Relaxed surfaces of ScTiN2 (I41/amd)

Miller indices refer to the conventional cell with roughly a = 4.3 Å, c = 8.7 Å. A slab's termination, or an adsorbate's site, needn't be the most stable one. Unless it was free, the lattice is the bulk crystal's, which may come from another functional.

A (100) slab with OH added as an adsorbate (1 H, 32 N, 1 O, 16 Sc and 16 Ti atoms), relaxed in RPBE with the first 32 atoms held:
66
Lattice="8.7954 0 0 0 8.799 0 0 0 21.4966" pbc="T T F"
Sc 2.199 2.231 6.206
Sc 6.597 2.231 6.206
N 0 2.276 6.2
N 4.398 2.276 6.2
N 2.199 4.477 6.205
N 6.597 4.477 6.205
N 0 6.521 6.205
N 4.398 6.521 6.205
N 2.199 8.723 6.2
N 6.597 8.723 6.2
Sc 0 8.768 6.206
Sc 4.398 8.768 6.206
Ti 0 4.43 6.401
Ti 4.398 4.43 6.401
Ti 2.199 6.569 6.401
Ti 6.597 6.569 6.401
N 0 0.037 8.336
N 4.398 0.037 8.336
N 2.199 2.163 8.336
N 6.597 2.163 8.336
Ti 2.199 0.018 8.405
Ti 6.597 0.018 8.405
Ti 0 2.182 8.405
Ti 4.398 2.182 8.405
N 0 4.375 8.382
Sc 2.199 4.38 8.447
N 4.398 4.375 8.382
Sc 6.597 4.38 8.447
Sc 0 6.619 8.447
N 2.199 6.624 8.382
Sc 4.398 6.619 8.447
N 6.597 6.624 8.382
N 0.001 2.227 10.614
Sc 2.199 2.25 10.569
N 4.397 2.227 10.614
Sc 6.597 2.228 10.55
Ti 0.053 4.42 10.639
Ti 4.345 4.42 10.639
Ti 2.199 6.546 10.645
Ti 6.597 6.57 10.599
Sc 0.005 8.779 10.551
N 2.199 8.774 10.611
Sc 4.393 8.779 10.551
N 6.597 8.772 10.609
N 2.199 4.442 10.661
N 6.597 4.438 10.659
N 0 6.56 10.671
N 4.397 6.56 10.671
Ti 2.199 0.041 12.591
Ti 6.597 0.025 12.593
Ti 4.401 2.165 12.595
Ti 8.792 2.165 12.595
N 4.408 4.314 12.746
N 8.785 4.314 12.746
N 2.199 6.713 12.741
N 4.403 0.076 12.787
N 8.79 0.076 12.787
N 2.199 2.102 12.801
N 6.597 2.12 12.787
Sc 6.597 4.368 12.788
Sc 0.006 6.631 12.808
Sc 4.392 6.631 12.808
N 6.597 6.675 12.796
Sc 2.199 4.338 13.182
O 2.199 4.584 15.126
H 2.203 4.089 15.953

A (100) slab with OH added as an adsorbate (1 H, 32 N, 1 O, 16 Sc and 16 Ti atoms), relaxed in RPBE with the first 32 atoms held:
66
Lattice="8.7954 0 0 0 8.799 0 0 0 21.4966" pbc="T T F"
Sc 2.199 2.231 6.206
Sc 6.597 2.231 6.206
N 0 2.276 6.2
N 4.398 2.276 6.2
N 2.199 4.477 6.205
N 6.597 4.477 6.205
N 0 6.521 6.205
N 4.398 6.521 6.205
N 2.199 8.723 6.2
N 6.597 8.723 6.2
Sc 0 8.768 6.206
Sc 4.398 8.768 6.206
Ti 0 4.43 6.401
Ti 4.398 4.43 6.401
Ti 2.199 6.569 6.401
Ti 6.597 6.569 6.401
N 0 0.037 8.336
N 4.398 0.037 8.336
N 2.199 2.163 8.336
N 6.597 2.163 8.336
Ti 2.199 0.018 8.405
Ti 6.597 0.018 8.405
Ti 0 2.182 8.405
Ti 4.398 2.182 8.405
N 0 4.375 8.382
Sc 2.199 4.38 8.447
N 4.398 4.375 8.382
Sc 6.597 4.38 8.447
Sc 0 6.619 8.447
N 2.199 6.624 8.382
Sc 4.398 6.619 8.447
N 6.597 6.624 8.382
Sc 2.194 2.244 10.559
N 4.391 2.232 10.616
Sc 6.591 2.216 10.551
N 8.791 2.216 10.601
Ti 0.02 4.429 10.647
Ti 4.359 4.427 10.612
Ti 2.18 6.57 10.642
Ti 6.634 6.574 10.611
Sc 0.005 8.755 10.559
N 2.204 8.784 10.602
Sc 4.403 8.781 10.551
N 6.604 8.767 10.617
N 2.195 4.447 10.69
N 6.583 4.432 10.657
N 0.002 6.552 10.691
N 4.412 6.567 10.659
Ti 2.209 0.048 12.579
Ti 6.618 0.021 12.604
Ti 4.375 2.177 12.603
Ti 8.788 2.152 12.578
N 8.737 4.24 12.664
N 2.251 6.749 12.651
N 0.007 0.06 12.807
N 4.399 0.087 12.788
N 2.191 2.143 12.811
N 6.592 2.112 12.789
N 4.373 4.333 12.803
Sc 6.574 4.356 12.778
Sc 4.416 6.644 12.786
N 6.624 6.667 12.813
Sc 2.15 4.414 12.995
Sc 0.061 6.6 12.997
O 1.163 5.541 14.689
H 0.593 4.963 15.223

A (100) slab with OH added as an adsorbate (1 H, 32 N, 1 O, 16 Sc and 16 Ti atoms), relaxed in RPBE with the first 32 atoms held:
66
Lattice="8.7954 0 0 0 8.799 0 0 0 21.4966" pbc="T T F"
Sc 2.199 2.231 6.206
Sc 6.597 2.231 6.206
N 0 2.276 6.2
N 4.398 2.276 6.2
N 2.199 4.477 6.205
N 6.597 4.477 6.205
N 0 6.521 6.205
N 4.398 6.521 6.205
N 2.199 8.723 6.2
N 6.597 8.723 6.2
Sc 0 8.768 6.206
Sc 4.398 8.768 6.206
Ti 0 4.43 6.401
Ti 4.398 4.43 6.401
Ti 2.199 6.569 6.401
Ti 6.597 6.569 6.401
N 0 0.037 8.336
N 4.398 0.037 8.336
N 2.199 2.163 8.336
N 6.597 2.163 8.336
Ti 2.199 0.018 8.405
Ti 6.597 0.018 8.405
Ti 0 2.182 8.405
Ti 4.398 2.182 8.405
N 0 4.375 8.382
Sc 2.199 4.38 8.447
N 4.398 4.375 8.382
Sc 6.597 4.38 8.447
Sc 0 6.619 8.447
N 2.199 6.624 8.382
Sc 4.398 6.619 8.447
N 6.597 6.624 8.382
Sc 6.597 2.215 10.544
Sc 2.199 2.176 10.569
N 4.399 2.224 10.614
N 8.794 2.224 10.613
Ti 0.01 4.419 10.6
Ti 4.388 4.419 10.6
Ti 2.199 6.605 10.647
Ti 6.597 6.588 10.593
Sc 0.031 8.778 10.565
N 2.199 8.758 10.596
Sc 4.367 8.778 10.566
N 6.597 8.774 10.606
N 2.199 4.429 10.658
N 6.597 4.439 10.655
N 0.004 6.566 10.666
N 4.394 6.566 10.667
Ti 6.596 0.023 12.583
Ti 4.434 2.164 12.599
Ti 8.761 2.165 12.599
N 2.198 6.641 12.727
N 4.446 0.091 12.789
N 8.749 0.091 12.789
N 2.198 2.127 12.805
N 6.596 2.139 12.78
N 4.4 4.328 12.792
N 8.793 4.327 12.792
Sc 2.199 4.353 12.786
Sc 6.596 4.383 12.785
Sc 0.002 6.638 12.806
Sc 4.395 6.639 12.806
N 6.596 6.679 12.786
Ti 2.196 0.078 12.948
O 2.2 8.666 14.845
H 2.21 0.672 15.383

A (100) slab (32 N, 16 Sc and 16 Ti atoms), relaxed in RPBE with the first 32 atoms held:
64
Lattice="8.7954 0 0 0 8.799 0 0 0 21.4966" pbc="T T F"
Sc 2.199 2.231 6.206
Sc 6.597 2.231 6.206
N 0 2.276 6.2
N 4.398 2.276 6.2
N 2.199 4.477 6.205
N 6.597 4.477 6.205
N 0 6.521 6.205
N 4.398 6.521 6.205
N 2.199 8.723 6.2
N 6.597 8.723 6.2
Sc 0 8.768 6.206
Sc 4.398 8.768 6.206
Ti 0 4.43 6.401
Ti 4.398 4.43 6.401
Ti 2.199 6.569 6.401
Ti 6.597 6.569 6.401
N 0 0.037 8.336
N 4.398 0.037 8.336
N 2.199 2.163 8.336
N 6.597 2.163 8.336
Ti 2.199 0.018 8.405
Ti 6.597 0.018 8.405
Ti 0 2.182 8.405
Ti 4.398 2.182 8.405
N 0 4.375 8.382
Sc 2.199 4.38 8.447
N 4.398 4.375 8.382
Sc 6.597 4.38 8.447
Sc 0 6.619 8.447
N 2.199 6.624 8.382
Sc 4.398 6.619 8.447
N 6.597 6.624 8.382
N 0 2.223 10.615
Sc 2.199 2.219 10.552
N 4.398 2.223 10.615
Sc 6.597 2.219 10.552
Ti 0.001 4.417 10.597
Ti 4.397 4.417 10.597
Ti 2.199 6.582 10.596
Ti 6.597 6.582 10.597
Sc 0 8.78 10.552
N 2.199 8.775 10.615
Sc 4.397 8.779 10.552
N 6.597 8.776 10.614
N 2.199 4.435 10.662
N 6.597 4.435 10.661
N 0 6.564 10.661
N 4.398 6.564 10.661
Ti 2.199 0.031 12.597
Ti 6.597 0.032 12.597
Ti 0.001 2.168 12.597
Ti 4.396 2.168 12.597
N 0 0.077 12.794
N 4.397 0.077 12.794
N 2.199 2.122 12.794
N 6.597 2.122 12.794
N 0 4.325 12.798
N 4.398 4.325 12.798
Sc 2.199 4.369 12.793
Sc 6.597 4.368 12.793
Sc 0 6.63 12.792
Sc 4.398 6.63 12.792
N 2.199 6.674 12.799
N 6.597 6.674 12.799
